Relaxed structures: OsSb on amorphous ZrO2

The learned potential PET-MAD made the oxide and the electrode by melting and quenching. DFT then relaxed the atoms toward forces of 0.1 eV/Å.

A periodic stack of oxide and electrode (O84Os28Sb28Zr42), relaxed in r2SCAN:
182
Lattice="10.5 0 0 0 10.5 0 0 0 27.71" pbc="T T T"
Zr 6.624 7.785 0.156
Zr 7.897 1.147 0.411
Zr 4.047 9.84 0.434
Zr 3.669 2.712 0.635
O 0.247 4.642 0.717
O 7.089 9.797 0.886
O 7.293 3.109 0.988
O 1.784 1.97 1.202
O 5.879 5.986 1.18
Zr 9.812 6.257 1.161
O 9.674 2.092 1.364
O 4.872 8.261 1.388
O 2.23 9.596 1.352
O 8.076 7.594 1.721
O 4.626 0.944 1.779
O 2.32 6.874 1.789
O 10.338 9.939 1.931
O 4.033 4.155 2.001
Zr 4.181 6.54 2.347
O 8.688 5.039 2.507
O 7.722 0.988 2.609
Zr 8.383 9.361 2.552
Zr 0.765 1.269 2.753
Zr 8.222 3.052 2.854
Zr 1.558 8.332 2.988
O 10.295 7.136 3.094
Zr 5.732 0.634 3.584
O 2.475 2.291 3.835
O 6.127 2.754 3.814
O 3.494 8.035 3.75
O 6.657 9.355 3.753
O 10.036 2.516 3.854
Zr 4.034 3.748 3.987
O 1.418 10.253 4.043
O 5.163 5.627 4.114
O 2.609 5.192 4.168
Zr 8.928 6.027 4.27
O 9.198 9.505 4.472
O 4.137 0.09 4.785
O 8.169 4.022 4.772
O 7.573 7.086 5.289
O 1.362 7.912 5.341
O 10.29 5.37 5.532
O 6.772 0.785 5.562
Zr 2.702 1.399 5.632
Zr 3.541 8.736 5.661
O 4.314 2.69 5.752
Zr 10.124 3.158 5.827
Zr 1.844 5.693 5.834
Zr 7.471 9.349 5.751
Zr 6.784 2.915 5.939
Zr 5.672 6.342 5.903
Zr 0.265 9.711 5.889
O 0.56 1.29 5.991
O 5.55 8.468 6.256
O 1.571 3.76 6.393
O 3.626 6.667 6.376
O 2.365 10.049 6.65
O 6.149 4.652 6.742
O 8.53 2.651 6.882
O 9.098 9.351 6.95
Sb 10.262 0.811 9.319
Sb 2.831 3.17 9.74
Sb 7.029 0.019 9.83
Sb 1.03 8.625 9.772
Sb 8.366 7.2 9.96
Sb 9.679 3.773 10.117
Sb 5.311 7.728 10.066
Sb 3.167 0.204 10.251
Os 9.152 9.423 11.213
Os 8.717 1.54 11.357
Os 0.846 2.257 11.423
Sb 2.356 6.085 11.56
Sb 6.327 2.468 11.68
Os 5.21 9.756 11.828
Os 7.172 7.965 12.326
Os 1.012 8.369 12.434
Sb 3.16 2.87 12.505
Os 4.443 7.341 12.505
Sb 9.601 6.393 12.646
Os 0.124 0.324 12.725
Os 2.769 0.132 12.929
Sb 6.093 5.438 12.908
Os 7.384 10.41 12.992
Sb 9.554 2.839 13.509
Os 5.083 1.264 13.652
Os 3.357 5.094 13.883
Os 9.295 8.792 13.86
Os 4.545 9.224 14.341
Os 2.647 7.569 14.37
Os 1.2 9.701 14.734
Sb 0.922 5.087 14.855
Os 6.989 8.511 14.975
Os 9.612 0.684 15.149
Os 5.139 6.672 15.129
Sb 4.341 3.153 15.449
Sb 6.863 0.666 15.542
Os 3.219 0.623 15.573
Sb 7.205 4.774 15.783
Os 0.5 7.452 15.928
Sb 1.142 2.377 16.177
Os 2.952 6.075 16.392
Os 9.015 8.948 16.585
Os 2.733 8.717 16.66
Os 5.149 9.557 16.908
Os 6.775 7.211 17.145
Os 0.942 0.006 17.159
Os 5.12 4.904 17.4
Sb 9.216 6.067 17.428
Sb 9.111 1.035 17.823
Sb 2.595 4.226 18.214
Sb 3.417 0.664 18.264
Sb 4.306 7.388 18.478
Sb 0.664 8.291 18.53
Sb 7.172 9.401 18.661
Sb 5.87 2.882 18.953
Sb 6.779 5.614 19.437
O 0.806 2.987 20.776
O 2.219 5.824 20.802
O 5.145 3.199 21.096
O 3.636 8.948 21.229
O 8.323 1.666 21.327
O 9.614 5.911 21.309
O 7.539 8.134 21.539
Zr 0.673 4.784 21.6
O 9.983 10.102 21.665
Zr 3.371 7.046 21.844
Zr 7.782 10.031 21.753
O 5.987 0.47 21.936
Zr 10.236 1.757 21.907
O 3.056 1.516 22.216
Zr 6.838 2.827 22.209
Zr 4.124 10.344 22.518
Zr 3.634 3.396 22.585
Zr 8.274 6.581 22.6
O 4.487 5.568 22.653
O 9.84 3.479 22.882
O 7.307 4.687 22.866
O 1.864 7.643 23.095
O 1.951 4.501 23.205
Zr 0.427 9.284 23.28
O 9.594 7.84 23.551
O 5.328 3.225 23.681
O 10.401 0.899 23.829
O 4.431 8.428 23.781
O 6.658 7.174 23.912
O 7.77 9.941 23.851
O 2.318 9.972 23.933
O 7.647 2.086 24.06
Zr 5.708 5.536 24.442
O 4.851 0.442 24.495
O 8.946 5.745 24.566
O 3.111 2.791 24.691
Zr 8.873 3.749 24.7
Zr 6.179 9.004 24.868
Zr 2.785 7.877 25.003
O 3.691 6.021 25.137
Zr 8.945 0.482 25.272
Zr 2.66 0.926 25.319
Zr 2.069 4.693 25.309
Zr 5.7 2.134 25.437
O 10.445 9.28 25.361
O 6.93 4.075 25.528
O 1.188 6.626 25.499
O 0.237 3.941 25.604
Zr 9.553 7.307 25.689
O 7.798 8.376 26.11
O 6.95 0.794 26.275
O 9.037 2.348 26.377
O 5.954 6.322 26.363
O 1.088 1.062 26.513
O 2.566 9.286 26.529
O 5.222 8.944 26.634
O 3.988 1.103 26.896
O 5.141 3.363 27.05
O 2.39 3.674 27.08
O 8.433 5.964 27.345
O 9.306 10.486 27.258
Zr 0.369 2.914 27.485
Zr 6.686 4.735 27.533
O 10.443 7.796 27.618
Zr 0.669 9.685 27.553

A periodic stack of oxide and electrode (O84Os28Sb28Zr42), relaxed in r2SCAN:
182
Lattice="10.5 0 0 0 10.5 0 0 0 27.3912" pbc="T T T"
Zr 8.252 8.999 0.049
O 4.648 9.931 0.041
O 9.065 3.918 0.136
O 3.982 2.829 0.174
Zr 3.733 8.164 0.17
Zr 7.913 2.156 0.266
Zr 1.627 5.3 0.257
O 0.617 0.641 0.542
O 6.031 1.37 0.847
Zr 2.072 2.077 0.804
O 4.817 6.356 0.781
O 8.518 0.332 0.924
O 6.75 4.008 1.104
O 8.035 6.377 1.337
O 2.364 6.96 1.285
O 6.648 8.735 1.292
O 1.951 3.9 1.747
O 0.095 5.81 1.691
Zr 5.107 3.135 1.86
O 3.46 0.913 1.965
O 9.409 8.707 1.955
Zr 8.946 4.669 2.16
Zr 5.362 10.314 2.163
Zr 10.017 0.315 2.282
O 4.151 8.601 2.295
O 8.805 2.378 2.367
O 1.067 1.697 2.839
Zr 4.088 6.534 2.834
Zr 0.554 7.435 2.901
Zr 7.575 7.852 2.907
O 4.151 4.46 3.033
O 1.135 9.473 3.002
O 6.156 6.441 3.186
O 5.556 1.842 3.303
O 6.868 9.784 3.527
O 2.113 6.179 3.641
Zr 2.447 0.436 3.687
O 9.243 6.77 3.739
O 10.261 3.972 3.837
Zr 1.805 3.91 3.888
O 7.603 4.258 3.915
O 9.424 0.469 4.313
O 2.99 2.361 4.491
Zr 8.718 2.593 4.49
O 4.263 10.346 4.539
O 4.332 6.686 4.928
Zr 6.469 5.606 5.074
O 7.36 7.82 5.064
O 0.662 7.57 5.194
Zr 4.983 2.308 5.266
O 7.063 1.527 5.465
Zr 7.169 9.963 5.525
O 1.793 0.018 5.724
Zr 2.454 6.598 5.682
O 5.442 4.121 5.829
O 2.01 4.726 5.776
Zr 9.188 7.244 5.805
Zr 10.376 0.348 6.118
O 9.891 2.2 6.14
O 8.141 5.662 6.265
O 8.999 9.336 6.416
Zr 3.861 10.014 6.475
O 5.76 9.458 6.757
O 4.292 1.376 6.888
O 3.067 8.134 7.091
Sb 4.301 6.934 8.361
Sb 3.051 4.279 9.02
Sb 0.107 7.003 8.971
Sb 7.266 4.254 9.226
Sb 7.701 7.449 9.232
Sb 7.839 0.663 9.286
Sb 0.582 0.681 9.85
Sb 4.912 10.428 10.057
Os 9.481 3.076 10.238
Os 2.396 6.654 10.302
Os 9.281 9.29 10.675
Os 4.628 7.864 10.794
Os 9.09 5.532 10.866
Sb 1.19 4.331 11.229
Os 6.465 6.086 11.27
Sb 4.64 4.153 11.54
Os 0.343 7.559 11.642
Os 9.11 1.215 11.717
Os 7.371 3.386 11.776
Sb 7.113 8.543 12.03
Os 2.728 8.205 12.312
Os 0.816 10.038 12.345
Sb 2.902 1.177 12.565
Os 4.84 9.822 12.686
Sb 6.838 1.174 13.23
Sb 9.771 5.817 13.41
Os 5.042 7.183 13.362
Os 2.622 3.713 13.508
Os 9.029 9.637 13.475
Sb 6.777 5.063 13.754
Sb 10.119 2.096 13.998
Os 0.592 8.07 14.197
Sb 2.721 6.293 14.303
Os 2.655 9.811 14.474
Os 6.682 8.778 14.683
Sb 4.71 3.003 14.987
Os 0.3 10.375 15.201
Os 5.033 0.292 15.317
Os 0.402 4.246 15.291
Os 2.13 1.848 15.361
Os 8.138 0.715 15.585
Os 8.281 6.157 15.569
Os 4.294 8.193 15.679
Os 8.945 8.604 15.802
Os 2.919 4.391 16.191
Os 5.525 5.537 16.199
Sb 8.683 3.269 16.447
Sb 0.265 6.702 16.656
Sb 3.025 10.355 17.098
Sb 6.508 8.004 17.231
Sb 6.227 0.986 17.517
Sb 1.221 2.96 17.6
Sb 9.743 10.395 17.62
Sb 3.405 6.573 17.689
Sb 7.481 5.295 18.035
Sb 4.771 3.745 18.096
O 7.674 2.678 20.488
O 7.915 10.386 20.486
Zr 6.436 1.142 20.584
O 5.271 6.34 20.698
O 2.855 4.549 20.826
O 4.847 2.382 21.3
Zr 4.715 4.5 21.33
O 7.643 7.84 21.416
O 1.296 6.926 21.463
O 0.299 9.88 21.535
O 5.321 10.108 21.535
O 0.27 2.907 21.582
O 9.476 5.109 21.717
Zr 5.518 8.009 21.711
Zr 1.149 4.959 21.759
Zr 8.746 3.154 22.045
Zr 8.848 9.529 22
O 2.683 10.393 22.301
O 6.955 4.583 22.46
Zr 1.633 8.576 22.527
Zr 0.921 1.198 22.657
Zr 8.155 6.31 22.695
O 3.697 7.809 22.712
O 9.208 1.102 22.806
Zr 4.289 1.028 22.917
O 6.513 1.735 23.11
O 2.637 2.26 23.069
O 9.693 7.847 23.128
O 4.495 4.832 23.36
O 6.249 7.293 23.492
O 1.857 4.95 23.61
O 7.597 9.661 23.652
O 0.796 10.193 24.127
O 8.339 3.218 24.152
Zr 6.168 3.671 24.243
Zr 3.482 6.422 24.31
O 1.674 7.487 24.326
O 0.553 2.693 24.368
Zr 7.917 1.041 24.523
O 9.046 5.689 24.473
O 4.905 10.415 24.628
O 4.421 2.543 24.724
Zr 2.467 3.341 24.885
Zr 10.29 7.237 25.01
Zr 6.157 8.756 24.964
Zr 9.81 3.811 25.564
O 6.367 4.943 25.692
O 4.502 7.625 25.663
O 6.643 2.211 25.866
O 2.972 5.244 25.957
O 9.204 1.726 26.068
O 7.223 10.181 26.099
Zr 1.056 10.3 26.094
O 2.612 1.183 26.192
O 9.899 8.825 26.215
O 0.219 5.725 26.285
O 7.286 7.557 26.268
Zr 4.834 1.203 26.399
O 1.248 3.39 26.699
O 2.087 8.808 26.698
Zr 6.564 5.906 27.382

A periodic stack of oxide and electrode (O84Os28Sb28Zr42), relaxed in r2SCAN:
182
Lattice="10.5 0 0 0 10.5 0 0 0 27.6166" pbc="T T T"
O 4.119 2.869 0.124
Zr 6.554 6.021 0.453
Zr 3.221 7.683 0.492
Zr 8.347 9.358 0.467
O 4.391 9.383 0.639
O 2.112 0.807 0.655
Zr 9.399 4.388 0.658
O 8.116 2.576 0.804
O 0.674 3.06 0.922
O 1.47 8.552 1.102
O 10.011 0.271 1.204
Zr 6.013 2.639 1.199
O 0.329 5.575 1.235
O 4.73 6.648 1.341
O 6.89 8.067 1.261
O 9.411 8.178 1.713
O 4.862 1.158 1.892
O 2.778 4.352 1.948
O 5.857 4.575 1.87
O 8.077 5.646 1.94
O 7.463 10.463 1.936
Zr 1.452 10.214 2.279
Zr 5.511 9.752 2.389
Zr 0.594 7.054 2.509
Zr 8.877 1.505 2.598
O 2.734 7.169 2.731
O 9.401 3.557 2.819
Zr 4.106 5.492 2.939
O 6.961 2.404 3.134
Zr 1.171 3.442 3.055
Zr 7.912 7.607 3.155
O 0.458 1.304 3.325
O 3.3 9.922 3.272
Zr 7.387 4.38 3.546
O 5.901 8.282 3.709
O 2.774 2.509 3.83
O 1.252 5.256 3.929
O 9.716 6.872 3.941
O 0.871 8.917 3.874
O 5.248 4.313 4.182
O 5.738 0.328 4.276
O 7.258 6.153 4.53
O 8.736 1.195 4.594
Zr 3.707 1.03 4.74
Zr 2.933 8.094 4.73
O 8.243 8.856 4.706
O 3.872 6.279 4.886
Zr 6.84 1.764 5.34
Zr 0.211 1.172 5.426
O 0.344 3.213 5.418
O 7.634 3.74 5.506
Zr 10.057 8.228 5.588
O 2.086 0.592 5.725
Zr 6.293 9.123 5.715
O 4.219 9.177 5.79
O 4.832 2.331 5.911
Zr 0.808 5.173 5.904
O 1.431 7.312 5.872
Zr 4.364 4.415 6.032
O 10.173 9.998 6.421
Zr 7.501 5.787 6.521
O 6.915 0.299 6.625
O 9.563 6.237 6.57
O 2.49 4.644 6.724
O 6.928 7.618 6.867
O 5.756 5.029 7.2
Sb 2.122 0.012 9.202
Sb 3.528 3.113 9.406
Sb 5.097 9.823 9.374
Sb 0.409 4.097 9.555
Sb 0.103 8.236 9.621
Sb 7.696 5.421 10.218
Sb 3.177 7.012 10.296
Sb 9.557 1.058 10.581
Os 1.536 2.075 10.956
Os 3.857 0.798 11.128
Sb 7.357 8.22 11.056
Os 2.253 4.706 11.405
Os 2.031 9.26 11.723
Sb 4.917 3.477 11.771
Os 4.688 8.733 11.821
Os 9.81 4.978 11.868
Os 0.635 6.956 11.855
Os 9.728 9.255 11.875
Sb 8.456 2.478 12.834
Os 7.175 4.802 12.769
Sb 5.822 0.366 12.983
Os 0.85 0.635 13.109
Os 8.82 7.031 13.061
Os 2.928 2.267 13.172
Os 0.539 3.225 13.189
Sb 5.455 6.804 13.304
Os 2.756 7.362 13.41
Os 3.312 10.242 13.642
Os 0.576 8.511 13.92
Sb 2.693 4.798 14.003
Sb 8.607 9.835 14.384
Os 9.307 4.916 14.508
Sb 6.138 3.766 14.977
Os 9.844 1.823 15.056
Os 6.974 6.23 15.234
Os 5.111 8.856 15.28
Os 2.026 1.173 15.452
Os 1.196 6.424 15.473
Os 9.29 7.434 15.586
Os 2.455 8.779 15.678
Os 3.748 3.273 15.803
Os 0.885 3.807 15.781
Os 4.04 6.388 15.867
Sb 4.724 0.83 16.142
Os 0.04 9.999 16.265
Sb 7.726 2.138 16.737
Sb 7.219 8.356 16.97
Sb 9.345 5.113 17.116
Sb 0.279 2.075 17.642
Sb 2.581 4.923 17.612
Sb 6.046 5.714 17.689
Sb 0.566 7.8 17.709
Sb 4.238 8.204 17.766
Sb 2.31 0.035 17.925
Sb 4.904 2.894 18.222
Sb 8.708 10.363 18.3
O 0.307 0.767 20.807
O 0.302 4.705 20.975
O 7.399 5.654 21.146
O 3.663 9.813 21.075
O 2.688 2.66 21.237
O 1.397 8.059 21.245
Zr 2.205 0.741 21.401
O 3.622 5.964 21.422
Zr 2.167 4.498 21.596
O 5.386 7.938 21.595
O 7.204 0.624 21.73
O 8.185 2.998 21.833
Zr 9.054 4.871 21.913
Zr 9.315 1.243 22.047
Zr 3.231 7.96 22.034
Zr 5.595 9.968 22.142
Zr 5.781 6.046 22.155
O 4.841 1.223 22.706
O 9.551 6.695 22.785
Zr 0.16 8.318 22.775
Zr 6.462 2.33 22.947
O 9.393 9.891 22.903
O 5.541 4.199 22.953
O 1.726 10.242 23.052
O 0.119 2.327 23.161
O 1.864 4.671 23.545
O 4.209 9.053 23.627
O 1.881 7.731 23.794
O 6.721 9.284 23.799
O 9.019 4.497 24.007
O 4.364 6.463 23.995
O 6.866 6.42 24.126
O 8.024 1.363 24.223
Zr 0.353 3.623 24.631
Zr 2.495 9.712 24.849
Zr 8.414 9.835 24.777
O 6.135 2.829 24.901
Zr 5.559 7.999 24.949
O 9.73 8.236 24.862
Zr 9.013 6.346 25.011
Zr 5.466 4.751 25.112
Zr 2.479 6.197 25.135
O 0.446 5.637 25.427
O 3.844 0.376 25.613
O 3.593 4.503 25.643
O 0.916 10.457 25.849
O 3.3 8.077 25.994
O 1.555 2.758 26.087
Zr 7.596 2.244 26.182
O 7.36 8.704 26.227
O 9.552 3.079 26.357
O 5.534 6.508 26.391
O 8.805 0.414 26.568
O 8.499 5.874 26.941
O 6.559 4.104 26.979
Zr 0.304 1.319 27.121
O 6.156 1.244 27.205
O 2.439 6.002 27.234
Zr 4.05 0.813 27.492
Zr 2.487 3.954 27.538
